Relaxed structures from a DFT study of Sc on Mg's site in MgZnO2 (Pmc21)

They can include metastable forms and reference structures, such as a clean host or a free molecule. Learned potentials proposed many of the starting structures, and made any amorphous part.

A periodic cell (Mg15O32ScZn16, charge +1), relaxed in r2SCAN:
64
Lattice="-6.5291 5.614 5.1527 -6.5291 5.614 -5.1527 -6.5291 -5.614 5.1527" pbc="T T T"
Mg -6.526 4.623 -2.533
O -8.17 3.745 -1.99
O -4.881 3.745 -1.989
O -9.8 6.529 -1.972
Sc -13.055 0.961 0.038
Mg -9.74 0.955 -0.004
Mg -6.526 0.96 0
Mg -3.31 0.955 -0.003
Zn -8.159 3.746 -0.003
Zn -4.894 3.745 -0.003
Zn -11.4 3.807 -0.009
Mg -13.056 6.564 0.009
Mg -9.79 6.568 0
Zn -11.383 9.319 -0.012
O -11.373 1.892 0.598
O -8.144 1.874 0.597
O -4.908 1.873 0.597
O -13.055 4.683 0.608
O -9.777 4.704 0.611
O -6.526 4.715 0.568
O -11.421 7.465 0.593
O -13.055 10.27 0.621
Mg -6.525 4.636 2.528
Mg -9.787 -0.956 2.574
Mg -6.526 -0.951 2.574
Mg -3.265 -0.956 2.574
Zn -14.724 1.889 2.63
Zn -11.386 1.891 2.628
Zn -8.147 1.868 2.582
Zn -4.906 1.866 2.582
Mg -13.055 4.664 2.583
Mg -9.783 4.664 2.58
Zn -14.687 7.477 2.58
Zn -11.424 7.477 2.581
O -13.054 0.923 3.104
O -8.154 -1.87 3.166
O -4.898 -1.869 3.166
O -9.781 0.916 3.181
O -6.527 0.913 3.192
O -14.692 3.763 3.166
O -11.417 3.764 3.166
O -8.148 3.758 3.166
O -4.903 3.757 3.166
O -16.331 6.535 3.183
O -13.056 6.534 3.181
O -9.78 6.535 3.184
Zn -8.181 -1.806 5.145
Mg -13.055 0.963 5.101
Zn -8.198 3.706 5.141
Mg -9.792 0.953 5.153
Zn -14.684 3.756 5.155
Zn -11.428 3.757 5.155
O -14.679 1.863 5.718
O -11.431 1.863 5.717
O -8.161 1.852 5.746
O -8.207 -3.722 5.752
O -9.804 -0.91 5.764
O -16.325 4.702 5.754
O -13.056 4.701 5.756
O -9.786 4.702 5.754
Mg -9.798 -0.951 7.733
Zn -14.722 1.887 7.688
Zn -11.389 1.889 7.687
O -13.055 0.914 8.328

A periodic cell (Mg39O80ScZn40, charge +1), relaxed in r2SCAN:
160
Lattice="13.0582 0 0 6.5291 5.614 -10.3053 6.5291 11.228 5.1527" pbc="T T T"
Mg 6.529 4.612 -7.682
Mg 9.801 4.649 -7.726
Mg 16.317 4.647 -7.727
Mg 13.058 4.655 -7.733
Zn 8.2 7.497 -7.668
Zn 11.439 7.495 -7.723
Zn 14.675 7.491 -7.72
Zn 17.914 7.496 -7.667
Mg 9.802 10.286 -7.724
Mg 13.057 10.28 -7.73
Mg 16.309 10.285 -7.723
Mg 19.585 10.283 -7.717
O 6.529 6.525 -7.198
O 9.807 6.523 -7.128
O 13.056 6.525 -7.123
O 16.309 6.521 -7.127
O 11.427 9.372 -7.139
O 14.686 9.37 -7.138
O 17.948 9.373 -7.148
O 21.222 9.374 -7.148
O 13.054 12.152 -7.121
O 16.311 12.155 -7.123
O 19.583 12.153 -7.129
O 22.853 12.155 -7.123
Zn 11.433 3.747 -5.163
Zn 14.688 3.746 -5.163
Mg 6.529 6.564 -5.187
Mg 13.057 6.567 -5.151
Mg 16.324 12.178 -5.151
Mg 19.587 12.19 -5.156
Mg 22.849 12.178 -5.151
Zn 14.734 14.928 -5.163
Zn 24.44 14.928 -5.165
Zn 17.958 14.971 -5.153
Zn 21.212 14.972 -5.154
Zn 4.884 3.735 -5.146
Zn 8.175 3.737 -5.147
Mg 9.804 6.562 -5.149
Mg 16.311 6.562 -5.147
Zn 8.161 9.36 -5.146
Zn 11.425 9.355 -5.146
Zn 14.683 9.355 -5.145
Zn 17.947 9.361 -5.145
Mg 13.058 12.171 -5.15
O 6.53 4.694 -4.582
O 8.158 7.465 -4.596
O 11.428 7.472 -4.564
O 14.687 7.471 -4.564
O 17.958 7.465 -4.596
O 9.792 10.307 -4.554
O 16.318 10.307 -4.553
O 19.584 10.311 -4.567
O 11.428 13.079 -4.558
O 14.688 13.079 -4.557
O 17.952 13.093 -4.57
O 21.222 13.093 -4.57
O 19.586 15.93 -4.551
O 9.803 4.69 -4.55
O 13.06 4.691 -4.547
O 16.316 4.69 -4.548
O 13.055 10.306 -4.542
O 13.058 15.889 -4.53
O 16.314 15.933 -4.548
O 22.858 15.931 -4.549
Zn 4.906 1.871 -2.578
Zn 8.159 1.871 -2.578
Zn 11.389 1.886 -2.606
Zn 14.729 1.887 -2.607
Mg 6.529 4.657 -2.599
Mg 9.793 4.66 -2.58
Mg 13.057 4.661 -2.58
Mg 16.323 4.661 -2.578
Zn 8.158 7.476 -2.596
Zn 11.425 7.485 -2.575
Zn 14.684 7.485 -2.575
Zn 17.956 7.477 -2.596
Mg 9.796 10.263 -2.582
Mg 13.059 10.265 -2.57
Mg 16.322 10.263 -2.581
Mg 19.588 10.266 -2.594
Zn 11.428 13.076 -2.565
Zn 14.698 13.077 -2.565
Zn 17.96 13.089 -2.581
Zn 21.224 13.089 -2.582
O 11.429 3.744 -1.976
O 14.686 3.745 -1.978
O 4.897 3.753 -1.995
O 8.161 3.753 -1.996
O 6.528 6.526 -1.99
O 9.79 6.529 -1.981
O 13.055 6.524 -1.969
O 16.323 6.531 -1.982
O 8.16 9.358 -2.009
O 11.426 9.363 -1.985
O 14.692 9.363 -1.985
O 17.958 9.358 -2.009
O 9.792 12.135 -1.977
O 13.062 12.139 -1.967
O 16.332 12.135 -1.977
O 19.591 12.138 -1.991
O 11.414 14.965 -1.988
O 14.703 14.966 -1.988
O 17.959 14.973 -1.995
O 21.216 14.973 -1.995
Mg 3.314 0.954 -0.003
Mg 6.53 0.959 -0.001
Mg 9.745 0.952 -0.002
Zn 4.91 3.756 -0.004
Zn 8.149 3.755 -0.005
Zn 11.399 3.811 0.003
Zn 14.713 3.815 0
Mg 6.529 6.58 -0.015
Mg 9.786 6.588 -0.007
Mg 13.057 6.58 0.003
Mg 16.331 6.589 -0.008
Zn 8.168 9.364 -0.023
Zn 11.432 9.358 0.004
Zn 14.695 9.358 0.004
Zn 17.957 9.364 -0.023
Mg 9.797 12.176 -0.009
Mg 13.062 12.177 0.005
Mg 16.327 12.177 -0.009
Mg 19.591 12.184 -0.028
Sc 13.059 0.959 0.05
O 1.674 1.889 0.599
O 4.91 1.875 0.591
O 8.15 1.875 0.593
O 11.385 1.887 0.6
O 3.28 4.713 0.606
O 6.53 4.712 0.602
O 9.777 4.713 0.607
O 13.056 4.692 0.609
O 8.155 7.489 0.584
O 11.423 7.474 0.591
O 14.693 7.473 0.591
O 17.961 7.489 0.584
O 9.793 10.309 0.6
O 13.063 10.307 0.609
O 16.331 10.31 0.601
O 19.591 10.319 0.584
O 11.425 13.082 0.589
O 14.699 13.083 0.589
O 17.964 13.085 0.584
O 21.218 13.085 0.583
Mg 6.529 10.248 2.536
Zn 4.895 7.483 2.57
Zn 8.151 7.483 2.57
Zn 11.417 7.488 2.58
Zn 14.688 7.489 2.58
Mg 9.794 10.271 2.568
Mg 13.058 10.271 2.58
Mg 16.322 10.27 2.568
O 8.155 9.377 3.168
O 11.421 9.373 3.166
O 14.695 9.373 3.166
O 17.962 9.377 3.167
O 9.79 12.145 3.185
O 13.061 12.146 3.181
O 16.33 12.144 3.187
O 19.588 12.14 3.199

A periodic cell (Mg15O32ScZn16, net moment 1 μB), relaxed in HSE06:
64
Lattice="-6.5291 5.614 5.1527 -6.5291 5.614 -5.1527 -6.5291 -5.614 5.1527" pbc="T T T"
Mg -6.522 4.627 -2.544
O -8.168 3.744 -2
O -4.878 3.744 -2
O -9.799 6.533 -1.98
Sc -13.052 0.962 0.031
Mg -9.744 0.956 -0.01
Mg -6.523 0.963 -0.006
Mg -3.303 0.956 -0.01
Zn -11.404 3.803 -0.018
Zn -8.158 3.753 -0.012
Zn -4.887 3.754 -0.013
Mg -13.052 6.565 0
Mg -9.788 6.568 -0.008
Zn -11.384 9.334 -0.019
O -11.391 1.885 0.581
O -8.144 1.881 0.589
O -4.903 1.881 0.589
O -13.051 4.688 0.602
O -9.78 4.704 0.603
O -6.522 4.718 0.56
O -11.419 7.475 0.583
O -13.052 10.294 0.608
Mg -6.523 4.643 2.52
Mg -9.783 -0.951 2.568
Mg -3.263 -0.95 2.568
Mg -6.523 -0.946 2.566
Zn -14.718 1.884 2.615
Zn -11.387 1.884 2.615
Zn -8.142 1.868 2.575
Zn -4.905 1.869 2.575
Mg -13.052 4.668 2.577
Mg -9.782 4.667 2.572
Zn -14.685 7.473 2.572
Zn -11.419 7.474 2.572
O -13.052 0.921 3.1
O -8.15 -1.87 3.155
O -4.896 -1.869 3.155
O -9.777 0.918 3.173
O -6.524 0.916 3.185
O -14.689 3.76 3.154
O -11.416 3.76 3.154
O -8.146 3.76 3.156
O -4.901 3.76 3.156
O -16.329 6.536 3.178
O -13.052 6.537 3.175
O -9.776 6.536 3.178
Zn -8.17 -1.81 5.135
Mg -13.053 0.965 5.096
Mg -9.788 0.954 5.146
Zn -8.192 3.72 5.134
Zn -14.679 3.765 5.146
Zn -11.425 3.764 5.146
O -8.185 -3.729 5.734
O -14.677 1.869 5.711
O -11.428 1.869 5.712
O -8.156 1.861 5.736
O -16.321 4.707 5.749
O -13.052 4.707 5.749
O -9.783 4.706 5.749
O -9.795 -0.91 5.756
Mg -9.794 -0.947 7.725
Zn -14.713 1.882 7.685
Zn -11.391 1.883 7.686
O -13.052 0.912 8.347

A periodic cell (Mg15O32ScZn16, net moment 1 μB), relaxed in DD-RSH-CAM:
64
Lattice="-6.5291 5.614 5.1527 -6.5291 5.614 -5.1527 -6.5291 -5.614 5.1527" pbc="T T T"
Mg -6.523 4.633 -2.536
O -8.165 3.751 -2.001
O -4.881 3.751 -2.001
O -9.796 6.533 -1.975
Sc -13.053 0.945 0.033
Mg -9.743 0.95 -0.012
Mg -6.523 0.957 -0.009
Mg -3.303 0.95 -0.012
Zn -11.4 3.804 -0.018
Zn -8.157 3.75 -0.01
Zn -4.89 3.75 -0.01
Mg -13.052 6.561 -0.003
Mg -9.786 6.562 -0.008
Zn -11.384 9.325 -0.018
O -11.399 1.873 0.576
O -8.145 1.87 0.581
O -4.901 1.87 0.581
O -13.052 4.689 0.601
O -9.777 4.706 0.606
O -6.523 4.716 0.576
O -11.417 7.464 0.577
O -13.052 10.295 0.62
Mg -6.523 4.647 2.532
Mg -9.788 -0.943 2.567
Mg -6.523 -0.94 2.566
Mg -3.258 -0.944 2.567
Zn -14.719 1.891 2.619
Zn -11.386 1.891 2.618
Zn -8.144 1.868 2.572
Zn -4.902 1.868 2.571
Mg -13.052 4.672 2.573
Mg -9.78 4.676 2.571
Zn -14.683 7.477 2.57
Zn -11.422 7.477 2.57
O -13.052 0.923 3.107
O -8.154 -1.859 3.15
O -4.893 -1.86 3.15
O -9.78 0.919 3.178
O -6.523 0.916 3.186
O -14.69 3.77 3.153
O -11.414 3.77 3.153
O -8.148 3.763 3.153
O -4.898 3.763 3.153
O -16.326 6.538 3.18
O -13.052 6.534 3.177
O -9.778 6.539 3.18
Zn -8.175 -1.81 5.135
Mg -9.79 0.947 5.145
Mg -13.052 0.955 5.103
Zn -8.19 3.711 5.135
Zn -14.679 3.766 5.146
Zn -11.425 3.766 5.146
O -8.176 -3.741 5.729
O -8.159 1.85 5.73
O -14.676 1.864 5.704
O -11.427 1.865 5.703
O -9.798 -0.908 5.759
O -16.323 4.707 5.751
O -13.052 4.71 5.754
O -9.78 4.707 5.751
Mg -9.795 -0.939 7.724
Zn -14.716 1.888 7.68
Zn -11.388 1.889 7.68
O -13.052 0.916 8.352

A periodic cell (Mg15O32ScZn16, charge +1), relaxed in HSE06:
64
Lattice="-6.5291 5.614 5.1527 -6.5291 5.614 -5.1527 -6.5291 -5.614 5.1527" pbc="T T T"
Mg -6.526 4.623 -2.534
O -8.171 3.747 -1.992
O -4.882 3.747 -1.992
O -9.802 6.528 -1.97
Sc -13.055 0.956 0.038
Mg -9.744 0.954 -0.004
Mg -6.526 0.961 0.001
Mg -3.308 0.954 -0.004
Zn -8.16 3.747 -0.003
Zn -4.893 3.747 -0.003
Zn -11.403 3.801 -0.011
Mg -13.055 6.562 0.01
Mg -9.79 6.566 0
Zn -11.386 9.322 -0.011
O -11.389 1.878 0.591
O -8.146 1.871 0.596
O -4.906 1.871 0.596
O -13.055 4.683 0.607
O -9.781 4.704 0.613
O -6.526 4.719 0.571
O -11.421 7.463 0.592
O -13.055 10.288 0.62
Mg -6.526 4.641 2.53
Mg -9.788 -0.953 2.574
Mg -3.264 -0.954 2.574
Mg -6.526 -0.947 2.575
Zn -14.724 1.887 2.628
Zn -11.386 1.887 2.628
Zn -8.144 1.869 2.583
Zn -4.908 1.868 2.583
Mg -13.055 4.664 2.582
Mg -9.783 4.665 2.581
Zn -14.687 7.474 2.582
Zn -11.424 7.474 2.582
O -13.055 0.919 3.105
O -8.154 -1.867 3.161
O -4.899 -1.867 3.161
O -9.779 0.914 3.183
O -6.526 0.912 3.195
O -14.692 3.764 3.162
O -11.418 3.764 3.162
O -8.148 3.763 3.164
O -4.904 3.763 3.164
O -16.332 6.533 3.185
O -13.055 6.53 3.184
O -9.778 6.533 3.185
Zn -8.179 -1.813 5.142
Mg -13.055 0.964 5.103
Zn -8.195 3.708 5.142
Mg -9.791 0.952 5.153
Zn -14.682 3.763 5.154
Zn -11.428 3.762 5.154
O -8.192 -3.736 5.744
O -8.16 1.849 5.745
O -14.679 1.863 5.715
O -11.431 1.863 5.715
O -9.8 -0.91 5.765
O -16.326 4.706 5.756
O -13.055 4.707 5.76
O -9.784 4.706 5.756
Mg -9.798 -0.949 7.733
Zn -14.718 1.886 7.688
Zn -11.392 1.885 7.688
O -13.055 0.912 8.347

A periodic cell (Mg15O32ScZn16, atomic moments summing to 0.4 μB), relaxed in HSE06:
64
Lattice="-6.5291 5.614 5.1527 -6.5291 5.614 -5.1527 -6.5291 -5.614 5.1527" pbc="T T T"
Mg -6.522 4.628 -2.544
O -8.168 3.748 -2.004
O -4.878 3.749 -2.004
O -9.799 6.528 -1.977
Sc -13.052 0.961 0.032
Mg -9.743 0.956 -0.01
Mg -6.523 0.963 -0.006
Mg -3.303 0.956 -0.01
Zn -11.404 3.804 -0.019
Zn -8.158 3.754 -0.012
Zn -4.887 3.754 -0.014
Mg -13.052 6.565 0.001
Mg -9.788 6.567 -0.008
Zn -11.383 9.335 -0.019
O -11.391 1.88 0.578
O -8.144 1.876 0.585
O -4.903 1.877 0.585
O -13.051 4.692 0.606
O -9.78 4.708 0.607
O -6.522 4.723 0.563
O -11.419 7.47 0.579
O -13.052 10.299 0.612
Mg -6.523 4.643 2.52
Mg -9.783 -0.951 2.568
Mg -3.262 -0.95 2.568
Mg -6.523 -0.946 2.566
Zn -14.718 1.883 2.614
Zn -11.387 1.883 2.615
Zn -8.142 1.868 2.575
Zn -4.905 1.868 2.575
Mg -13.052 4.669 2.577
Mg -9.781 4.668 2.573
Zn -14.685 7.472 2.572
Zn -11.419 7.473 2.572
O -13.052 0.916 3.104
O -8.149 -1.865 3.151
O -4.896 -1.865 3.151
O -9.777 0.914 3.177
O -6.524 0.911 3.188
O -14.688 3.765 3.15
O -11.416 3.765 3.151
O -8.145 3.765 3.152
O -4.901 3.765 3.152
O -16.329 6.531 3.181
O -13.052 6.532 3.179
O -9.776 6.531 3.181
Zn -8.17 -1.81 5.135
Mg -13.052 0.965 5.097
Mg -9.788 0.954 5.146
Zn -8.192 3.721 5.133
Zn -14.679 3.765 5.146
Zn -11.425 3.765 5.146
O -8.185 -3.733 5.73
O -14.677 1.865 5.707
O -11.428 1.864 5.708
O -8.156 1.856 5.732
O -9.795 -0.905 5.76
O -16.321 4.712 5.753
O -13.052 4.712 5.753
O -9.783 4.711 5.753
Mg -9.794 -0.946 7.726
Zn -14.713 1.882 7.685
Zn -11.391 1.882 7.686
O -13.052 0.907 8.351

A periodic cell (Mg15O32ScZn16, charge +1), relaxed in DD-RSH-CAM:
64
Lattice="-6.5291 5.614 5.1527 -6.5291 5.614 -5.1527 -6.5291 -5.614 5.1527" pbc="T T T"
Mg -9.791 4.667 -2.576
Mg -6.531 4.625 -2.532
O -8.175 3.745 -1.992
O -4.881 3.757 -1.992
O -9.795 6.529 -1.963
Sc -13.059 0.934 0.036
Mg -9.747 0.945 -0.005
Mg -3.305 0.947 -0.004
Mg -6.522 0.958 0.001
Zn -8.178 3.732 0.003
Zn -4.886 3.742 -0.002
Zn -11.424 3.798 -0.011
Mg -13.05 6.566 0.007
Mg -9.789 6.553 0.002
Zn -11.377 9.319 -0.017
O -11.398 1.871 0.581
O -8.151 1.853 0.593
O -4.898 1.863 0.594
O -13.052 4.698 0.619
O -9.794 4.695 0.615
O -6.532 4.707 0.573
O -11.414 7.462 0.589
O -13.061 10.276 0.621
Mg -6.53 4.643 2.529
Mg -9.789 -0.944 2.577
Mg -6.525 -0.935 2.573
Zn -14.73 1.897 2.62
Zn -11.382 1.896 2.62
Zn -8.15 1.86 2.581
Zn -4.888 1.875 2.585
Mg -13.054 4.677 2.588
Mg -9.787 4.671 2.579
Zn -14.687 7.473 2.578
Zn -11.408 7.491 2.583
O -13.056 0.919 3.102
O -8.153 -1.854 3.16
O -4.898 -1.856 3.159
O -9.783 0.917 3.187
O -6.519 0.916 3.196
O -14.692 3.772 3.163
O -11.42 3.769 3.161
O -8.154 3.762 3.156
O -4.9 3.772 3.157
O -16.329 6.535 3.189
O -13.047 6.536 3.186
O -9.776 6.534 3.19
Zn -8.156 -1.807 5.146
Mg -13.057 0.95 5.104
Zn -8.214 3.698 5.138
Mg -9.793 0.941 5.152
Zn -14.681 3.764 5.16
Zn -11.436 3.762 5.153
O -8.186 -3.736 5.735
O -8.163 1.839 5.739
O -14.681 1.857 5.716
O -11.431 1.856 5.713
O -9.792 -0.916 5.766
O -16.325 4.703 5.762
O -13.056 4.71 5.764
O -9.791 4.703 5.761
Mg -9.795 -0.94 7.73
Zn -14.727 1.896 7.694
Zn -11.38 1.898 7.692
O -13.054 0.913 8.35

A periodic cell (Mg15O32ScZn16, atomic moments summing to 0.4 μB), relaxed in DD-RSH-CAM:
64
Lattice="-6.5291 5.614 5.1527 -6.5291 5.614 -5.1527 -6.5291 -5.614 5.1527" pbc="T T T"
Mg -6.53 4.625 -2.539
O -8.172 3.744 -2.001
O -4.88 3.759 -2
O -9.795 6.527 -1.968
Sc -13.057 0.941 0.033
Mg -9.745 0.947 -0.015
Mg -3.303 0.948 -0.012
Mg -6.518 0.962 -0.008
Zn -8.175 3.739 -0.005
Zn -4.882 3.746 -0.008
Zn -11.431 3.799 -0.018
Mg -13.046 6.572 -0.002
Mg -9.786 6.555 -0.004
Zn -11.375 9.325 -0.028
O -11.394 1.875 0.572
O -8.148 1.855 0.58
O -4.895 1.867 0.584
O -13.049 4.71 0.616
O -9.794 4.698 0.606
O -6.529 4.708 0.566
O -11.41 7.469 0.578
O -13.057 10.283 0.616
Mg -6.528 4.642 2.519
Mg -9.786 -0.941 2.569
Mg -6.52 -0.933 2.565
Mg -3.262 -0.947 2.57
Zn -14.729 1.895 2.614
Zn -11.378 1.895 2.613
Zn -8.142 1.859 2.57
Zn -4.883 1.879 2.577
Mg -13.051 4.681 2.582
Mg -9.787 4.672 2.568
Zn -14.683 7.47 2.568
Zn -11.403 7.493 2.575
O -4.898 -1.859 3.15
O -13.053 0.916 3.099
O -8.153 3.763 3.142
O -4.897 3.774 3.146
O -8.149 -1.85 3.151
O -9.775 0.917 3.181
O -6.513 0.917 3.189
O -14.686 3.774 3.154
O -11.419 3.77 3.154
O -16.326 6.535 3.181
O -13.042 6.538 3.18
O -9.775 6.532 3.184
Zn -8.143 -1.799 5.14
Mg -9.79 0.942 5.145
Mg -13.056 0.952 5.099
Zn -8.21 3.706 5.123
Zn -11.434 3.766 5.147
Zn -14.669 3.776 5.153
O -8.187 -3.731 5.727
O -8.16 1.846 5.726
O -14.68 1.863 5.706
O -11.427 1.858 5.703
O -9.787 -0.912 5.758
O -16.32 4.709 5.755
O -13.049 4.719 5.759
O -9.787 4.708 5.755
Mg -9.79 -0.938 7.72
Zn -14.725 1.896 7.688
Zn -11.383 1.892 7.685
O -13.056 0.906 8.346
